Relaxed crystal structures

Ga6O3N4 (Imm2), relaxed in r2SCAN:
{"group": "Imm2", "cell": {"a": 3.163, "b": 19.981, "c": 5.14}, "sites": [["Ga", "4d", 0, 0.0846, -0.01], ["Ga", "4d", 0, 0.2747, 0.4968], ["Ga", "4d", 0, 0.3635, 0], ["O", "4d", 0, 0.1, 0.3593], ["O", "2a", 0, 0, 0.8967], ["N", "4d", 0, 0.2719, 0.8751], ["N", "4d", 0, 0.3669, 0.3727]]}

Zn3Ga4N6 (Pnnm), relaxed in r2SCAN:
{"group": "Pnnm", "cell": {"a": 5.281, "b": 19.786, "c": 3.255}, "sites": [["Zn", "2a", 0, 0, 0], ["Zn", "4g", 0.5318, 0.1041, 0], ["Ga", "4g", 0.5181, 0.3662, 0], ["Ga", "4g", 0.0042, 0.2715, 0], ["N", "4g", 0.8983, 0.0877, 0], ["N", "4g", 0.8789, 0.3642, 0], ["N", "4g", 0.3797, 0.2741, 0]]}

Zn2Ga3N4 (Pbam), relaxed in r2SCAN:
{"group": "Pbam", "cell": {"a": 5.184, "b": 25.735, "c": 3.229}, "sites": [["Zn", "4g", 0.7437, -0.0077, 0], ["Zn", "4g", 0.6014, 0.0829, 0], ["Ga", "4h", 1.09, 0.1044, 0.5], ["Ga", "4h", 0.5791, 0.1813, 0.5], ["Ga", "4g", 1.0807, 0.2121, 0], ["N", "4g", 0.9885, 0.0632, 0], ["N", "4h", 0.4569, 0.1112, 0.5], ["N", "4h", 0.9573, 0.176, 0.5], ["N", "4g", 0.4574, 0.2167, 0]]}

Zn2Ga3N4 (Amm2), relaxed in r2SCAN:
{"group": "Amm2", "cell": {"a": 3.237, "b": 30.311, "c": 5.248}, "sites": [["Zn", "4d", 0, 0.0382, 0.885], ["Zn", "4d", 0, 0.1097, 0.4681], ["Ga", "4e", 0.5, 0.1285, 0.9547], ["Ga", "4e", 0.5, 0.1909, 0.4412], ["Ga", "4d", 0, 0.2189, 0.9416], ["N", "4d", 0, 0.0981, 0.837], ["N", "4e", 0.5, 0.1305, 0.3161], ["N", "4e", 0.5, 0.189, 0.8174], ["N", "4d", 0, 0.2205, 0.3171]]}

Zn3Ga4N6 (Pnnm), relaxed in r2SCAN:
{"group": "Pnnm", "cell": {"a": 4.538, "b": 22.069, "c": 3.241}, "sites": [["Zn", "2a", 0, 0, 0], ["Zn", "4g", 0.0467, 0.419, 0], ["Ga", "4g", 0.0138, 0.1421, 0], ["Ga", "4g", 0.0046, 0.2849, 0], ["N", "4g", 0.7721, 0.0676, 0], ["N", "4g", 0.7479, 0.3561, 0], ["N", "4g", 0.7507, 0.2132, 0]]}

Zn5Ga12O2N14 (Pnnm), relaxed in r2SCAN:
{"group": "Pnnm", "cell": {"a": 5.28, "b": 22.667, "c": 6.415}, "sites": [["Zn", "2a", 0, 0, 0], ["Zn", "4g", 0.3696, 0.0602, 0], ["Zn", "4g", -0.1893, 0.4544, 0], ["Ga", "8h", -0.1665, 0.0911, 0.2546], ["Ga", "8h", 0.3178, 0.1685, 0.2538], ["Ga", "4g", -0.1803, 0.209, 0], ["Ga", "4g", 0.3189, 0.2886, 0], ["O", "4g", 0.212, 0.4517, 0], ["N", "4g", 0.7282, 0.0512, 0], ["N", "8h", 0.1959, 0.0879, 0.253], ["N", "8h", 0.6927, 0.1699, 0.2533], ["N", "4g", 0.1936, 0.2081, 0], ["N", "4g", 0.6926, 0.2896, 0]]}

Zn5Ga12O2N14 (Imm2), relaxed in r2SCAN:
{"group": "Imm2", "cell": {"a": 6.443, "b": 25.66, "c": 5.24}, "sites": [["Zn", "2a", 0, 0, 0.875], ["Zn", "4d", 0, 0.0834, 0.477], ["Zn", "4d", 0, 0.4164, 0.9783], ["Ga", "8e", 0.2499, 0.1066, 0.9659], ["Ga", "8e", 0.2501, 0.1797, 0.4519], ["Ga", "4d", 0, 0.2136, 0.9519], ["Ga", "4d", 0, 0.2867, 0.4518], ["O", "4d", 0, 0.4241, 0.3454], ["N", "4d", 0, 0.0706, 0.847], ["N", "8e", 0.2507, 0.1083, 0.3266], ["N", "8e", 0.2494, 0.178, 0.828], ["N", "4d", 0, 0.215, 0.3276], ["N", "4d", 0, 0.2851, 0.8275]]}

Zn5Ga12O2N14 (Imm2), relaxed in HSEsol:
{"group": "Imm2", "cell": {"a": 6.401, "b": 25.59, "c": 5.201}, "sites": [["Zn", "2a", 0, 0, 0.875], ["Zn", "4d", 0, 0.0846, 0.4778], ["Zn", "4d", 0, 0.4153, 0.9783], ["Ga", "8e", 0.2494, 0.1071, 0.9647], ["Ga", "8e", 0.2499, 0.1802, 0.4499], ["Ga", "4d", 0, 0.2137, 0.9501], ["Ga", "4d", 0, 0.2867, 0.45], ["O", "4d", 0, 0.4233, 0.345], ["N", "4d", 0, 0.0706, 0.8473], ["N", "8e", 0.2506, 0.109, 0.3257], ["N", "8e", 0.2492, 0.1781, 0.8265], ["N", "4d", 0, 0.2154, 0.326], ["N", "4d", 0, 0.2849, 0.8259]]}

Zn7Ga24O4N26 (Imm2), relaxed in r2SCAN:
{"group": "Imm2", "cell": {"a": 3.216, "b": 31.274, "c": 15.661}, "sites": [["Zn", "2a", 0, 0, 0.2917], ["Zn", "4d", 0, 0.0686, 0.1581], ["Zn", "4d", 0, 0.0688, 0.4942], ["Zn", "4d", 0, 0.0689, 0.8255], ["Ga", "4d", 0, 0.4106, 0.1564], ["Ga", "4d", 0, 0.4104, 0.488], ["Ga", "4d", 0, 0.4129, 0.8227], ["Ga", "4d", 0, 0.3513, 0.3177], ["Ga", "4d", 0, 0.3522, 0.6507], ["Ga", "4d", 0, 0.3521, 0.9848], ["Ga", "4d", 0, 0.1755, 0.3177], ["Ga", "4d", 0, 0.1769, 0.6511], ["Ga", "4d", 0, 0.1769, 0.9842], ["Ga", "4d", 0, 0.2355, 0.1511], ["Ga", "4d", 0, 0.2354, 0.4844], ["Ga", "4d", 0, 0.2364, 0.8178], ["O", "4d", 0, 0.0641, 0.6168], ["O", "4d", 0, 0.0643, 0.9481], ["N", "4d", 0, 0.0578, 0.2823], ["N", "4d", 0, 0.4102, 0.2766], ["N", "4d", 0, 0.4104, 0.6079], ["N", "4d", 0, 0.411, 0.9441], ["N", "4d", 0, 0.3523, 0.1102], ["N", "4d", 0, 0.3519, 0.4428], ["N", "4d", 0, 0.3541, 0.7767], ["N", "4d", 0, 0.177, 0.1098], ["N", "4d", 0, 0.1767, 0.4431], ["N", "4d", 0, 0.1777, 0.7764], ["N", "4d", 0, 0.2345, 0.2765], ["N", "4d", 0, 0.2356, 0.6098], ["N", "4d", 0, 0.2358, 0.9431]]}

Zn7Ga24O4N26 (Imm2), relaxed in r2SCAN:
{"group": "Imm2", "cell": {"a": 9.637, "b": 31.149, "c": 5.223}, "sites": [["Zn", "2a", 0, 0, 0.875], ["Zn", "4d", 0, 0.0683, 0.4747], ["Zn", "8e", 0.3333, 0.068, 0.4765], ["Ga", "4d", 0, 0.4118, 0.4658], ["Ga", "8e", 0.333, 0.4121, 0.4641], ["Ga", "4d", 0, 0.3523, 0.9509], ["Ga", "8e", 0.3331, 0.3522, 0.9506], ["Ga", "4d", 0, 0.1761, 0.9507], ["Ga", "8e", 0.3332, 0.1761, 0.9505], ["Ga", "4d", 0, 0.2358, 0.4509], ["Ga", "8e", 0.3334, 0.2357, 0.4509], ["O", "8e", 0.3345, 0.0625, 0.8446], ["N", "4d", 0, 0.0581, 0.8459], ["N", "4d", 0, 0.4115, 0.8267], ["N", "8e", 0.3325, 0.4111, 0.8255], ["N", "4d", 0, 0.3531, 0.3273], ["N", "8e", 0.3337, 0.3533, 0.3271], ["N", "4d", 0, 0.1769, 0.3268], ["N", "8e", 0.3335, 0.1769, 0.3267], ["N", "4d", 0, 0.2352, 0.8268], ["N", "8e", 0.3332, 0.2352, 0.8268]]}

Zn5Ga16O2N18 (Cm), relaxed in r2SCAN:
{"group": "Cm", "cell": {"a": 31.668, "b": 3.219, "c": 10.451, "beta": 99.48}, "sites": [["Zn", "2a", 0, 0, 0.4375], ["Zn", "2a", 0.0689, 0, 0.272], ["Zn", "2a", 0.0689, 0, 0.7746], ["Zn", "2a", 0.9314, 0, 0.2029], ["Zn", "2a", 0.9308, 0, 0.7051], ["Ga", "2a", 0.4127, 0, 0.4397], ["Ga", "2a", 0.4105, 0, 0.9378], ["Ga", "2a", 0.5895, 0, 0.0278], ["Ga", "2a", 0.5873, 0, 0.5273], ["Ga", "2a", 0.3515, 0, 0.6521], ["Ga", "2a", 0.352, 0, 0.152], ["Ga", "2a", 0.6482, 0, 0.3003], ["Ga", "2a", 0.6481, 0, 0.8006], ["Ga", "2a", 0.1758, 0, 0.5641], ["Ga", "2a", 0.1768, 0, 0.0649], ["Ga", "2a", 0.8242, 0, 0.3883], ["Ga", "2a", 0.8231, 0, 0.8878], ["Ga", "2a", 0.2361, 0, 0.3446], ["Ga", "2a", 0.2356, 0, 0.8441], ["Ga", "2a", 0.7644, 0, 0.1087], ["Ga", "2a", 0.7639, 0, 0.6082], ["O", "2a", 0.0641, 0, 0.9558], ["O", "2a", 0.9358, 0, 0.891], ["N", "2a", 0.0579, 0, 0.4524], ["N", "2a", 0.9421, 0, 0.3943], ["N", "2a", 0.4105, 0, 0.6204], ["N", "2a", 0.4105, 0, 0.1174], ["N", "2a", 0.5898, 0, 0.2075], ["N", "2a", 0.5891, 0, 0.71], ["N", "2a", 0.3539, 0, 0.3416], ["N", "2a", 0.352, 0, 0.8401], ["N", "2a", 0.6479, 0, 0.9883], ["N", "2a", 0.6461, 0, 0.488], ["N", "2a", 0.1774, 0, 0.2534], ["N", "2a", 0.1768, 0, 0.7525], ["N", "2a", 0.823, 0, 0.076], ["N", "2a", 0.8227, 0, 0.5753], ["N", "2a", 0.2348, 0, 0.5318], ["N", "2a", 0.2356, 0, 0.0322], ["N", "2a", 0.7652, 0, 0.2971], ["N", "2a", 0.7643, 0, 0.7964]]}

Zn5Ga20O2N22 (Imm2), relaxed in r2SCAN:
{"group": "Imm2", "cell": {"a": 6.417, "b": 36.69, "c": 5.221}, "sites": [["Zn", "2a", 0, 0, 0.875], ["Zn", "4d", 0, 0.0582, 0.4753], ["Zn", "4d", 0, 0.4418, 0.9765], ["Ga", "8e", 0.2498, 0.0748, 0.964], ["Ga", "8e", 0.2502, 0.1258, 0.4503], ["Ga", "4d", 0, 0.1499, 0.9505], ["Ga", "4d", 0, 0.3503, 0.4503], ["Ga", "4d", 0, 0.2005, 0.4507], ["Ga", "4d", 0, 0.2995, 0.9506], ["Ga", "8e", 0.2501, 0.2248, 0.9507], ["O", "4d", 0, 0.447, 0.3444], ["N", "4d", 0, 0.0493, 0.846], ["N", "8e", 0.2508, 0.0759, 0.3254], ["N", "8e", 0.2494, 0.1248, 0.8268], ["N", "4d", 0, 0.1505, 0.3265], ["N", "4d", 0, 0.3494, 0.8264], ["N", "4d", 0, 0.2001, 0.8266], ["N", "4d", 0, 0.3001, 0.3267], ["N", "8e", 0.2499, 0.2252, 0.3266]]}

Zn5Ga12O2N14 (Pm), relaxed in r2SCAN:
{"group": "Pm", "cell": {"a": 24.037, "b": 3.215, "c": 5.225, "beta": 96.26}, "sites": [["Zn", "1a", 0, 0, 0.875], ["Zn", "1a", 0.0901, 0, 0.521], ["Zn", "1b", 0.4215, 0.5, 0.6671], ["Zn", "1a", 0.4637, 0, 0.1882], ["Zn", "1a", 0.9097, 0, 0.4325], ["Ga", "1b", 0.1145, 0.5, 0.0215], ["Ga", "1b", 0.1934, 0.5, 0.5473], ["Ga", "1a", 0.2298, 0, 0.0672], ["Ga", "1a", 0.308, 0, 0.6056], ["Ga", "1b", 0.3433, 0.5, 0.1311], ["Ga", "1a", 0.5418, 0, 0.7307], ["Ga", "1b", 0.5774, 0.5, 0.2408], ["Ga", "1b", 0.6549, 0.5, 0.7808], ["Ga", "1a", 0.6921, 0, 0.2983], ["Ga", "1a", 0.77, 0, 0.8378], ["Ga", "1b", 0.8065, 0.5, 0.3553], ["Ga", "1b", 0.8854, 0.5, 0.9083], ["O", "1b", 0.4194, 0.5, 0.0558], ["O", "1a", 0.4657, 0, 0.579], ["N", "1a", 0.0757, 0, 0.8841], ["N", "1b", 0.117, 0.5, 0.384], ["N", "1b", 0.1915, 0.5, 0.9233], ["N", "1a", 0.231, 0, 0.4432], ["N", "1a", 0.3075, 0, 0.9814], ["N", "1b", 0.3445, 0.5, 0.5], ["N", "1a", 0.5409, 0, 0.0987], ["N", "1b", 0.5774, 0.5, 0.6169], ["N", "1b", 0.6546, 0.5, 0.1561], ["N", "1a", 0.6927, 0, 0.675], ["N", "1a", 0.7687, 0, 0.2129], ["N", "1b", 0.8085, 0.5, 0.733], ["N", "1b", 0.8828, 0.5, 0.2682], ["N", "1a", 0.9243, 0, 0.8101]]}

Zn5Ga12O2N14 (Pnnm), relaxed in r2SCAN:
{"group": "Pnnm", "cell": {"a": 4.519, "b": 53.978, "c": 3.206}, "sites": [["Zn", "2a", 0, 0, 0], ["Zn", "4g", 0.0411, 0.4669, 0], ["Zn", "4g", 0.0072, 0.2342, 0], ["Ga", "4g", 0.0091, 0.0583, 0], ["Ga", "4g", 0.0006, 0.4119, 0], ["Ga", "4g", -0.0004, 0.1171, 0], ["Ga", "4g", 0.0001, 0.3533, 0], ["Ga", "4g", 0.0006, 0.176, 0], ["Ga", "4g", 0.0119, 0.2953, 0], ["O", "4g", 0.7787, 0.2657, 0], ["N", "4g", 0.771, 0.0276, 0], ["N", "4g", 0.7456, 0.441, 0], ["N", "4g", 0.7486, 0.0876, 0], ["N", "4g", 0.7481, 0.3826, 0], ["N", "4g", 0.7486, 0.1465, 0], ["N", "4g", 0.748, 0.3238, 0], ["N", "4g", 0.747, 0.205, 0]]}
